Relaxed surfaces of Mn3Cu13 (Im-3m)

Miller indices refer to the conventional cell with roughly a = 7.3 Å. A slab's termination, or an adsorbate's site, needn't be the most stable one. Unless it was free, the lattice is the bulk crystal's, which may come from another functional.

A (111) slab (78 Cu and 18 Mn atoms), relaxed in r2SCAN:
96
Lattice="10.2993 0 0 5.1496 8.9534 0 0 0 24.8478" pbc="T T F"
Mn 10.299 2.974 7.032
Mn 7.716 7.46 7.01
Mn 12.882 7.46 7.01
Cu 1.281 0.738 7.22
Cu 9.018 0.738 7.22
Cu 3.89 0.766 7.205
Cu 6.409 0.766 7.205
Cu 2.608 3.003 7.214
Cu 7.692 3.003 7.214
Cu 3.866 5.195 7.212
Cu 6.434 5.195 7.212
Cu 5.15 7.471 7.221
Cu 5.15 2.988 7.259
Cu 9.018 5.232 7.27
Cu 11.581 5.232 7.27
Cu 10.299 7.458 7.27
Mn 2.584 1.509 9.264
Cu 5.15 1.509 9.289
Mn 7.715 1.509 9.264
Cu 10.299 1.506 9.295
Cu 3.87 3.743 9.292
Cu 6.429 3.743 9.292
Cu 9.04 3.75 9.267
Cu 11.559 3.75 9.267
Mn 5.15 5.97 9.269
Cu 7.741 6.007 9.266
Cu 10.299 5.986 9.311
Cu 12.857 6.007 9.266
Cu 6.44 8.216 9.295
Cu 9.001 8.198 9.268
Cu 11.597 8.198 9.268
Cu 14.159 8.216 9.295
Cu 2.554 0.03 11.374
Mn 5.15 0.022 11.364
Cu 7.746 0.03 11.374
Cu 10.299 0.032 11.357
Cu 3.873 2.273 11.399
Cu 6.426 2.273 11.399
Cu 9.02 2.253 11.375
Cu 11.578 2.253 11.375
Cu 5.15 4.494 11.405
Mn 7.73 4.509 11.365
Cu 10.299 4.516 11.361
Mn 12.868 4.509 11.365
Cu 9.018 6.745 11.361
Cu 11.58 6.745 11.361
Cu 6.426 6.761 11.372
Cu 14.173 6.761 11.372
Cu 1.277 0.791 13.448
Cu 9.023 0.791 13.448
Cu 5.15 7.524 13.443
Cu 3.87 0.811 13.473
Cu 6.429 0.811 13.473
Cu 2.596 3.034 13.474
Cu 5.15 3.032 13.491
Cu 7.704 3.034 13.474
Mn 10.299 3.041 13.483
Cu 3.874 5.257 13.475
Cu 6.426 5.257 13.475
Cu 9.018 5.273 13.487
Cu 11.58 5.273 13.487
Mn 7.73 7.508 13.483
Cu 10.299 7.501 13.486
Mn 12.869 7.508 13.483
Cu 10.299 6.032 15.538
Mn 2.565 1.555 15.583
Cu 5.15 1.559 15.552
Mn 7.734 1.555 15.583
Cu 10.299 1.556 15.558
Cu 3.859 3.802 15.552
Cu 6.44 3.802 15.552
Cu 9.001 3.821 15.58
Cu 11.597 3.821 15.58
Mn 5.15 6.047 15.578
Cu 7.741 6.011 15.583
Cu 12.857 6.011 15.583
Cu 6.429 8.275 15.557
Cu 9.04 8.268 15.581
Cu 11.559 8.268 15.581
Cu 14.169 8.275 15.557
Cu 2.542 0.058 17.635
Cu 7.757 0.058 17.635
Cu 10.299 0.076 17.586
Cu 3.869 2.323 17.628
Cu 6.43 2.323 17.628
Cu 9.04 2.297 17.642
Cu 11.558 2.297 17.642
Cu 5.15 4.543 17.626
Cu 10.299 4.557 17.578
Cu 6.434 6.82 17.637
Cu 9.017 6.783 17.578
Cu 11.582 6.783 17.578
Cu 14.164 6.82 17.637
Mn 5.15 0.088 17.817
Mn 7.716 4.555 17.838
Mn 12.883 4.555 17.838

A (100) slab (52 Cu and 12 Mn atoms, net moment 0.7 μB), relaxed in r2SCAN with the first 32 atoms held:
64
Lattice="7.2827 0 0 0 7.2827 0 0 0 27.1116" pbc="T T F"
Cu 1.805 0 10.831
Cu 5.478 0 10.831
Cu 0 1.805 10.831
Cu 3.641 1.836 10.802
Cu 1.836 3.641 10.802
Cu 5.446 3.641 10.802
Cu 3.641 5.446 10.802
Cu 0 5.478 10.831
Cu 0 0 12.647
Mn 3.641 0 12.647
Cu 1.805 1.805 12.647
Cu 5.478 1.805 12.647
Mn 0 3.641 12.647
Mn 3.641 3.641 12.647
Cu 1.805 5.478 12.647
Cu 5.478 5.478 12.647
Cu 1.805 0 14.464
Cu 5.478 0 14.464
Cu 0 1.805 14.464
Cu 3.641 1.836 14.493
Cu 1.836 3.641 14.493
Cu 5.446 3.641 14.493
Cu 3.641 5.446 14.493
Cu 0 5.478 14.464
Mn 0 0 16.31
Mn 3.641 0 16.31
Cu 1.836 1.836 16.31
Cu 5.446 1.836 16.31
Mn 0 3.641 16.31
Cu 3.641 3.641 16.31
Cu 1.836 5.446 16.31
Cu 5.446 5.446 16.31
Cu 1.837 0 7.193
Cu 5.446 0 7.193
Cu 0 1.837 7.193
Cu 3.641 1.845 7.245
Cu 1.845 3.641 7.245
Cu 5.438 3.641 7.245
Cu 0 5.446 7.193
Cu 3.641 5.438 7.245
Mn 0 0 8.938
Mn 3.641 0 8.971
Cu 1.833 1.833 8.992
Cu 5.449 1.833 8.992
Mn 0 3.641 8.971
Cu 3.641 3.641 8.989
Cu 1.833 5.449 8.992
Cu 5.449 5.449 8.992
Cu 1.833 0 18.127
Cu 5.45 0 18.127
Cu 0 1.833 18.127
Cu 0 5.45 18.127
Cu 3.641 1.845 18.15
Cu 1.845 3.641 18.15
Cu 5.437 3.641 18.15
Cu 3.641 5.437 18.15
Cu 1.783 1.783 19.811
Cu 5.5 1.783 19.811
Cu 1.783 5.5 19.811
Cu 5.5 5.5 19.811
Cu 0 0 19.869
Mn 3.641 0 20.112
Mn 0 3.641 20.112
Mn 3.641 3.641 20.136

A (110) slab (52 Cu and 12 Mn atoms), relaxed in r2SCAN with the first 32 atoms held:
64
Lattice="7.2827 0 0 0 10.3287 0 0 0 23.3296" pbc="T T F"
Cu 0 0.043 9.744
Cu 3.641 0.045 9.702
Mn 0 2.626 9.723
Mn 3.641 2.626 9.723
Cu 0 5.209 9.702
Cu 3.641 5.208 9.744
Mn 0 7.791 9.723
Mn 3.641 7.791 9.723
Cu 1.805 1.331 11.025
Cu 5.478 1.331 11.025
Cu 1.836 3.935 11.024
Cu 5.446 3.935 11.024
Cu 1.836 6.496 11.025
Cu 5.446 6.496 11.025
Cu 1.805 9.099 11.024
Cu 5.478 9.099 11.024
Cu 0 0.059 12.305
Mn 3.641 0.059 12.305
Cu 0 2.62 12.306
Cu 3.641 2.662 12.304
Mn 0 5.223 12.305
Cu 3.641 5.223 12.305
Cu 0 7.826 12.304
Cu 3.641 7.784 12.306
Cu 1.805 1.347 13.586
Cu 5.478 1.347 13.586
Cu 1.836 3.95 13.585
Cu 5.446 3.95 13.585
Cu 1.836 6.511 13.586
Cu 5.446 6.511 13.586
Cu 1.805 9.115 13.585
Cu 5.478 9.115 13.585
Mn 0 0.017 7.083
Mn 3.641 5.181 7.083
Cu 3.641 0.03 7.284
Cu 3.641 2.551 7.259
Cu 0 2.668 7.258
Cu 0 5.194 7.284
Cu 0 7.716 7.259
Cu 3.641 7.833 7.258
Cu 1.806 1.31 8.379
Cu 5.477 1.31 8.379
Cu 1.832 3.915 8.379
Cu 5.451 3.915 8.379
Cu 1.836 6.474 8.379
Cu 5.447 6.474 8.379
Cu 1.809 9.08 8.379
Cu 5.473 9.08 8.379
Cu 0 0.073 14.894
Cu 3.641 0.076 14.939
Cu 0 5.24 14.939
Cu 3.641 5.237 14.894
Mn 3.641 2.643 14.979
Mn 0 2.682 14.963
Mn 0 7.807 14.979
Mn 3.641 7.846 14.963
Cu 1.804 1.326 16.094
Cu 5.479 1.326 16.094
Cu 1.836 3.992 16.099
Cu 5.447 3.992 16.099
Cu 1.838 6.49 16.094
Cu 5.445 6.49 16.094
Cu 1.805 9.156 16.099
Cu 5.477 9.156 16.099
